Relaxed structures: amorphous In72Sn16Al12 oxide

A learned potential made each cell by melting and quenching, and DFT then relaxed it at 0 K.

A cell of the glass, with its volume free (Al5In27O60Sn6), relaxed in r2SCAN+rVV10:
98
Lattice="10.7094 0 0 0 10.7094 0 0 0 10.7094" pbc="T T T"
In 8.446 1.407 0.072
O 1.666 5.272 0.295
In 0.458 9.102 0.308
O 9.587 7.726 0.423
In 5.322 10.232 0.359
O 1.822 2.689 0.516
O 7.109 6.57 0.705
O 7.317 3.062 1.123
In 3.358 4.053 1.128
O 1.923 7.9 1.132
O 9.778 10.483 1.069
O 9.97 2.497 1.19
O 3.953 6.119 1.211
O 1.849 10.529 1.167
O 7.111 0.272 1.501
O 4.329 1.062 1.509
O 9.965 5.077 1.54
O 4.822 8.861 1.844
Sn 8.852 6.784 1.999
In 0.445 1.043 2.161
In 1.427 6.183 2.208
Al 8.532 10.184 2.279
In 5.626 6.192 2.387
In 5.836 2.112 2.469
In 8.7 3.6 2.583
In 2.834 9.194 2.628
O 4.947 4.135 2.693
O 7.927 8.581 2.666
O 7.643 5.624 3.136
O 2.232 4.501 3.154
O 10.478 6.988 3.212
O 9.365 0.421 3.491
In 6.008 9.149 3.576
O 0.952 9.572 3.619
O 1.285 1.86 3.808
O 7.363 2.484 3.91
O 2.402 7.387 4.034
O 5.333 7.259 4.158
O 9.588 4.033 4.371
O 4.847 2.207 4.544
In 0.807 3.763 4.532
In 3.881 4.107 4.537
O 3.989 9.601 4.457
O 6.507 0.021 4.799
Sn 0.464 7.816 4.894
Al 3.824 7.573 5.128
In 1.181 0.251 5.152
In 8.345 5.503 5.159
In 8.57 0.824 5.274
O 9.011 7.519 5.424
Al 6.458 2.792 5.485
O 6.404 4.57 5.55
Sn 4.622 0.438 5.721
O 3.948 5.792 5.837
O 2.235 3.676 5.95
O 0.756 6.166 6.072
O 0.673 9.214 6.318
O 2.771 0.75 6.371
O 10.574 1.304 6.436
O 7.929 2.337 6.492
O 3.58 8.183 6.771
Al 8.146 8.251 6.773
O 8.396 10.036 6.841
O 5.491 2.005 6.906
O 9.013 4.924 7.027
O 6.451 7.739 6.973
In 5.731 5.795 7.118
O 5.228 10.042 7.277
In 2.497 5.388 7.354
In 1.763 2.355 7.563
In 2.054 9.083 7.936
In 10.412 6.155 8.006
Sn 8.51 3.355 8.13
Al 4.91 8.433 8.119
In 10.142 0.141 8.202
In 6.826 0.171 8.173
O 8.834 7.496 8.22
O 3.401 3.601 8.269
O 6.572 4.358 8.416
O 0.706 4.175 8.515
O 1.673 6.866 8.598
O 4.641 6.639 8.696
O 1.565 0.714 8.808
Sn 5.144 2.79 8.792
O 0.26 9.14 9.016
O 9.762 2.076 9.129
O 7.101 2.028 9.175
O 3.547 8.979 9.44
O 4.647 0.951 9.502
O 6.141 9.03 9.511
O 8.421 10.367 9.503
O 8.986 4.547 9.776
In 8.009 8.263 9.934
In 3.135 6.994 10.221
In 2.805 1.017 10.477
In 6.918 4.691 10.526
O 5.005 3.76 10.563
Sn 0.166 3.92 10.565

A cell of the glass, with its volume free (Al4In28O60Sn6), relaxed in r2SCAN+rVV10:
98
Lattice="10.8065 0 0 0 10.8065 0 0 0 10.8065" pbc="T T T"
In 9.056 10.743 0.013
In 5.077 2.116 0.2
O 3.199 0.982 0.415
In 6.786 8.085 0.519
O 2.456 8.769 0.548
In 10.413 2.851 0.705
In 7.88 4.583 0.758
O 1.829 5.776 0.813
O 8.17 6.59 0.779
In 10.404 6.543 0.905
O 8.829 1.659 1.222
O 8.272 9.418 1.38
In 3.548 7.167 1.515
In 1.853 10.549 1.525
O 6.306 1.116 1.606
In 2.615 3.74 1.587
O 9.876 4.696 1.788
In 5.305 10.222 2.096
O 5.347 8.138 2.196
O 6.985 3.586 2.296
O 0.035 0.079 2.509
O 0.972 2.898 2.529
O 10.714 7.856 2.476
O 4.047 2.435 2.574
Al 7.668 1.792 2.658
O 3.985 5.074 2.836
Sn 9.417 9.286 2.966
O 3.32 10.361 3.048
O 2.926 7.543 3.541
O 8.399 0.213 3.624
Sn 5.385 3.606 3.564
Sn 10.601 4.206 3.628
O 1.185 5.66 3.646
O 9.342 2.56 3.865
Al 2.89 5.815 3.99
In 3.334 1.302 4.228
O 6.656 2.087 4.236
O 5.774 10.135 4.206
O 8.111 8.435 4.251
Sn 10.381 0.844 4.374
In 0.886 7.778 4.437
In 4.183 8.899 4.733
O 10.612 9.551 4.692
O 6.377 4.881 4.85
O 9.12 5.147 4.762
In 7.596 6.65 5.099
O 1.403 1.193 5.175
O 4.173 3.012 5.28
Sn 7.443 10.217 5.319
In 7.838 3.209 5.508
O 0.452 3.821 5.499
O 3.256 5.626 5.643
O 5.548 7.451 5.558
O 3.79 0.147 5.935
O 2.405 8.533 5.938
O 9.217 0.598 6.065
O 0.322 6.83 6.253
In 5.014 4.935 6.53
Sn 10.122 5.099 6.693
O 6.655 0.503 6.797
In 1.684 2.942 6.807
In 1.912 10.412 6.751
O 7.527 8.774 6.869
In 4.951 1.674 7.027
O 8.574 6.315 7.104
In 2.235 6.641 7.121
O 6.309 3.348 7.157
O 9.065 3.404 7.151
Al 6.004 7.855 7.202
Al 9.889 0.451 7.695
O 0.649 1.268 7.782
O 0.937 4.739 7.911
O 5.995 6.275 7.932
O 10.509 9.58 7.923
O 3.158 2.199 7.979
O 5.088 9.059 8.015
O 3.589 5.035 8.186
In 9.11 7.999 8.174
In 7.742 2.883 8.774
O 2.487 10.127 8.762
In 6.6 10.396 8.756
O 8.685 0.886 8.934
O 2.375 7.323 9.038
O 5.817 1.475 9.145
In 2.013 1.281 9.529
In 5.14 5.256 9.574
In 0.969 8.877 9.626
O 7.971 9.06 9.622
In 2.059 4.984 9.669
In 3.932 8.781 9.69
O 10.406 7.34 9.8
O 9.167 3.792 10.091
O 6.463 3.832 10.216
O 1.35 3.091 10.471
O 4.893 6.993 10.642
O 0.391 10.748 10.618
O 5.521 9.766 10.715
O 3.896 3.933 10.783

A cell of the glass, with its volume free (Al5In27O60Sn6), relaxed in r2SCAN+rVV10:
98
Lattice="10.8216 0 0 0 10.8216 0 0 0 10.8216" pbc="T T T"
O 8.543 9.153 0.081
O 2.885 10.032 0.088
In 2.106 3.911 0.455
In 10.153 6.327 0.649
O 5.746 9.764 0.577
O 6.291 1.71 0.701
In 7.07 5.321 0.708
In 4.472 0.603 0.761
Sn 1.977 8.468 0.913
O 2.682 1.962 1.208
O 0.363 4.605 1.486
Sn 5.438 7.942 1.493
O 8.719 1.341 1.553
In 7.627 10.266 1.577
O 3.052 5.283 1.781
O 7.786 3.859 2.005
O 0.799 7.247 2.074
Al 7.106 2.265 2.219
O 5.791 6.083 2.188
O 8.742 6.438 2.224
O 3.614 8.173 2.232
O 1.637 9.811 2.667
O 6.638 8.79 2.812
O 4.148 0.145 2.866
Sn 1.415 5.421 3.03
O 5.548 2.877 3.091
In 4.579 4.678 3.139
O 9.394 9.537 3.088
In 2.15 1.62 3.206
O 7.098 0.793 3.328
Al 3.272 9.529 3.319
In 8.666 4.8 3.611
O 0.178 1.698 3.757
O 2.47 3.776 3.79
In 8.125 7.848 3.845
In 9.184 0.634 3.892
In 0.383 8.638 3.894
In 5.251 1.248 4.328
O 10.74 4.846 4.342
O 1.691 6.758 4.583
O 7.45 6.035 4.736
O 8.413 3.074 4.784
O 9.96 7.278 4.924
O 3.275 1.49 5.023
O 3.148 9.058 4.967
O 4.582 5.104 5.245
In 10.455 2.96 5.369
O 7.939 9.21 5.55
O 5.38 7.684 5.717
In 2.906 3.467 5.839
O 0.465 9.776 5.808
Al 0.306 5.976 5.853
In 3.406 6.839 5.866
O 9.25 1.023 5.955
O 6.16 0.962 6.217
Sn 6.354 5.99 6.368
In 6.103 9.505 6.394
O 1.917 5.212 6.645
Sn 2.305 9.803 6.628
O 1.152 2.441 6.72
In 9.429 8.337 6.722
O 10.097 4.651 6.85
In 7.804 2.362 6.853
O 4.155 10.392 7.126
O 0.223 7.16 7.235
O 4.257 3.053 7.363
O 7.074 4.339 7.378
In 10.484 0.518 7.496
O 7.87 6.988 7.604
O 2.784 8.048 7.579
O 4.869 6.26 7.835
Sn 4.855 1.242 7.903
O 1.523 10.78 8.181
In 0.754 3.818 8.257
O 9.529 2.176 8.362
O 9.488 9.599 8.395
In 8.769 5.141 8.503
O 6.029 9.23 8.47
O 6.612 1.795 8.663
In 4.458 4.529 8.81
In 1.411 6.795 8.863
In 4.394 8.06 9.033
O 2.486 4.718 9.36
O 10.719 5.404 9.515
In 7.46 8.117 9.46
O 3.908 1.42 9.649
In 1.864 0.827 10.09
O 0.826 2.682 10.069
Al 6.665 2.734 10.137
Al 10.035 9.521 10.077
O 8.216 3.603 10.16
O 8.374 6.352 10.254
O 2.879 7.339 10.297
O 5.617 4.123 10.411
O 0.324 8.173 10.432
O 10.702 0.222 10.525
O 5.794 7.176 10.484
In 9.654 2.092 10.597

A cell of the glass, with its volume free (Al4In28O62Sn7), relaxed in r2SCAN+rVV10:
101
Lattice="10.8367 0 0 0 10.8367 0 0 0 10.8367" pbc="T T T"
O 3.576 3.355 0.307
Al 9.989 9.689 0.295
O 6.255 4.235 0.593
O 0.075 8.222 0.695
O 6.56 0.961 0.838
O 0.702 5.722 0.774
O 9.07 3.925 1.205
O 3.715 6.225 1.175
O 8.673 6.867 1.195
In 1.959 1.161 1.277
In 5.149 10.125 1.261
O 0.973 2.97 1.355
O 6.271 7.81 1.525
O 8.714 9.974 1.511
In 5.257 2.617 1.659
In 2.418 4.627 1.727
In 2.256 8.475 1.862
Al 10.557 6.936 2.011
O 3.96 0.957 2.132
Al 8.358 5.291 2.054
O 1.305 10.328 2.258
Sn 7.915 0.881 2.542
O 9.867 1.245 2.621
Sn 7.844 8.459 2.587
In 5.141 6.224 2.695
O 4.018 9.093 2.651
O 4.305 4.096 2.832
O 1.278 7.06 2.94
In 10.454 3.299 3.013
O 6.574 10.127 2.967
O 6.812 2.441 3.111
O 9.768 5.644 3.122
O 7.027 5.419 3.198
O 9.784 8.289 3.257
O 1.543 4.221 3.585
In 10.745 10.276 3.847
In 3.501 10.611 4.108
O 3.907 6.365 4.361
O 2.572 1.611 4.539
O 7.345 8.039 4.52
O 8.26 0.147 4.623
O 9.165 3.226 4.636
In 3.521 3.429 4.606
In 7.146 3.873 4.703
In 1.656 5.984 4.693
O 1.74 9.56 4.816
In 9.206 6.955 4.971
Sn 6.537 9.889 5.075
O 5.235 0.626 5.273
O 10.799 0.901 5.293
O 4.627 9.043 5.376
O 5.228 3.998 5.704
Al 4.155 7.414 5.74
Sn 9.038 1.593 5.929
O 10.792 6.016 5.883
O 9.944 8.71 6.041
O 2.168 4.047 6.14
O 8.046 5.499 6.191
In 1.505 1.887 6.339
O 7.265 2.442 6.343
O 2.486 7.127 6.396
In 1.147 8.86 6.623
O 10.359 2.734 7.137
O 5.097 6.855 7.123
O 6.705 9.662 7.103
In 4.759 10.761 7.228
O 3.579 1.755 7.285
Sn 5.545 2.891 7.351
In 10.015 4.799 7.359
O 8.913 0.407 7.65
In 2.643 5.336 7.662
Sn 6.807 6.057 7.706
In 8.757 9.163 7.651
O 1.167 0.258 7.761
O 3.408 9.45 8.072
O 6.695 4.195 8.43
O 8.202 7.282 8.427
O 4.134 4.027 8.507
O 5.72 1.317 8.649
O 0.684 8.582 8.646
O 0.796 5.403 8.68
In 10.379 1.338 8.852
In 4.437 8.071 9.243
In 3.113 2.354 9.308
O 9.235 4.647 9.303
O 1.068 2.661 9.426
O 3.176 6.414 9.357
Sn 1.897 10.091 9.381
O 5.951 6.593 9.622
In 7.238 0.305 9.68
O 8.711 9.476 9.845
In 1.192 7.035 9.979
O 8.699 1.747 10.062
In 7.768 3.564 10.228
O 5.864 9.441 10.16
O 3.059 0.569 10.368
In 4.628 5.091 10.361
In 7.465 7.776 10.44
O 0.294 0.019 10.474
In 10.831 4.074 10.518
O 2.719 8.675 10.64

A cell of the glass, with its volume free (Al5In29O63Sn6), relaxed in r2SCAN+rVV10:
103
Lattice="10.898 0 0 0 10.898 0 0 0 10.898" pbc="T T T"
In 4.294 9.239 0.109
O 7.664 2.97 0.195
O 7.49 5.91 0.174
O 8.652 8.45 0.285
O 9.396 0.356 0.353
O 4.853 4.537 0.387
O 5.943 8.126 0.522
In 4.994 1.308 0.611
O 3.245 2.54 0.656
O 0.203 2.206 0.85
Sn 1.787 6.766 1.146
In 9.235 6.554 1.181
O 2.694 8.494 1.203
In 7.747 10.12 1.249
O 1.52 4.809 1.27
O 9.551 4.447 1.47
In 5.709 6.244 1.546
O 1.154 10.723 1.52
Al 10.519 0.649 1.787
Al 8.02 3.62 1.807
O 4.44 10.489 1.947
O 3.565 6.165 2.14
O 0.102 7.389 2.115
In 3.463 3.967 2.207
O 5.201 2.129 2.567
In 0.283 3.645 2.605
O 9.532 10.185 2.614
O 7.129 4.869 2.699
In 2.511 9.771 2.845
O 8.046 2.391 3.041
O 8.575 7.408 3.112
O 6.985 10.542 3.151
O 10.623 1.574 3.352
O 5.768 7.185 3.42
O 2.072 3.072 3.651
Sn 10.181 8.574 3.677
Sn 5.109 0.405 3.801
In 6.3 3.343 4.007
O 4.525 4.463 4.038
O 3.138 0.38 4.164
In 8.668 0.716 4.176
O 10.386 4.753 4.203
In 3.973 6.619 4.286
In 6.973 8.566 4.289
In 8.545 5.659 4.366
O 2.912 8.375 4.395
O 0.754 9.796 4.369
In 1.345 1.291 4.674
O 2.192 5.744 5.015
O 8.802 9.471 5.108
O 5.469 9.74 5.098
O 6.063 1.642 5.205
O 10.842 7.262 5.151
In 3.095 3.87 5.514
O 7.522 4.236 5.539
Al 0.48 5.4 5.569
O 7.72 7.072 5.814
Sn 1.52 8.442 5.815
O 9.396 1.398 5.96
O 1.192 3.877 6.393
O 4.75 7.044 6.399
O 3.573 2.072 6.463
O 1.261 0.885 6.649
O 4.949 4.266 6.846
O 10.013 5.225 6.823
In 6.493 5.702 6.848
In 8.833 3.161 6.899
In 8.906 8.501 7.019
In 4.882 9.133 6.966
Sn 5.426 2.266 7.151
O 2.794 9.539 7.177
O 0.126 9.065 7.259
O 1.846 7.038 7.39
In 10.446 0.417 7.556
O 5.083 0.274 7.771
In 2.916 0.697 7.935
O 7.28 1.97 7.856
In 3.762 6.254 8.138
O 6.704 8.918 8.075
O 7.934 4.613 8.306
In 1.027 3.835 8.408
Al 9.427 5.597 8.429
O 10.189 2.36 8.493
O 8.994 10.194 8.547
In 7.021 0.076 8.727
O 8.939 7.242 8.673
O 5.785 6.105 8.847
Sn 1.7 8.559 8.759
O 2.267 2.325 9.202
O 5.057 2.779 9.297
O 2.757 4.861 9.251
O 3.593 8.079 9.33
O 0.971 10.466 9.368
O 10.454 4.806 9.616
In 7.091 7.583 9.735
In 6.503 4.295 9.885
Al 3.6 3.524 10.058
O 3.611 0.126 10.158
O 0.68 7.743 10.314
In 10.192 9.508 10.296
In 9.668 2.963 10.438
O 6.429 0 10.726
In 1.829 1.042 10.869

A cell of the glass, with its volume free (Al5In27O60Sn6), relaxed in r2SCAN+rVV10:
98
Lattice="10.8716 0 0 0 10.8716 0 0 0 10.8716" pbc="T T T"
O 1.636 0.613 0.112
In 0.267 7.708 0.195
O 4.281 2.249 0.254
O 9.836 0.716 0.383
Sn 0.161 4.741 0.382
O 4.426 5.282 0.404
O 7.215 10.324 0.375
O 4.52 10.312 0.525
Al 8.722 2.221 0.661
O 6.964 2.461 0.716
O 6.473 7.76 0.669
O 9.204 8.358 0.758
O 1.994 8.552 0.826
In 2.447 2.309 1.068
In 5.606 0.988 1.412
Al 2.92 5.591 1.353
O 9.726 3.591 1.465
O 7.884 5.728 1.532
In 5.85 6.105 1.814
O 10.715 6.198 1.782
O 1.95 4.253 2.048
In 7.765 9.053 2.189
In 10.653 0.518 2.36
O 8.805 1.624 2.438
O 3.345 6.814 2.57
Al 9.177 6.129 2.66
O 0.443 9.514 2.745
Sn 2.127 8.456 2.808
O 1.538 1.664 2.919
O 6.354 10.489 3.051
O 4.628 1.878 3.162
Al 8.928 3.256 3.204
O 5.156 4.686 3.165
O 3.335 9.897 3.394
O 5.97 7.573 3.506
O 8.787 7.596 3.573
O 9.026 10.248 3.608
O 8.954 4.909 3.889
O 7.263 2.86 3.978
Al 5.525 3.191 4.012
In 1.247 3.813 4.024
In 7.693 0.822 4.18
In 3.075 0.958 4.302
O 1.09 7.523 4.281
O 10.229 2.709 4.411
In 5.089 9.39 4.355
In 4.515 6.234 4.473
In 10.348 8.924 4.593
O 2.874 5.038 4.963
In 7.534 7.221 5.254
O 2.103 2.457 5.563
O 0.367 5.063 5.57
O 6.157 5.674 5.643
O 0.613 10.473 5.565
O 4.885 2.933 5.686
O 3.522 7.717 5.686
O 4.324 0.022 5.76
Sn 1.752 6.519 5.943
In 9.293 4.357 5.95
O 6.241 8.763 5.995
In 0.253 1.567 6.104
O 9.03 8.597 6.248
O 7.395 0.776 6.264
In 3.296 3.862 6.731
In 5.435 1.301 6.94
O 7.476 3.594 6.946
O 8.448 6.061 6.976
O 0.668 7.766 7.031
O 9.92 2.775 7.208
In 7.627 9.755 7.311
In 4.478 8.603 7.416
In 1.027 9.781 7.549
Sn 6.462 5.215 7.6
O 2.448 5.574 7.651
O 1.001 0.949 7.979
In 9.761 7.371 7.997
Sn 8.233 2.118 8.121
O 5.335 6.799 8.103
O 2.941 9.785 8.207
O 8.911 0.2 8.411
O 4.671 4.175 8.363
O 5.823 9.951 8.447
O 6.303 1.868 8.728
O 8.064 8.253 9.02
In 3.692 6.075 9.33
O 10.841 8.987 9.33
O 7.004 5.014 9.565
In 0.195 1.594 9.695
O 9.148 2.7 9.825
O 10.066 6.096 9.918
O 4.066 8.119 9.87
In 5.678 3.414 10.175
In 9.038 9.925 10.182
Sn 5.758 9.18 10.322
In 2.781 9.905 10.314
O 1.171 3.269 10.441
In 8.029 6.609 10.495
O 1.857 5.971 10.822
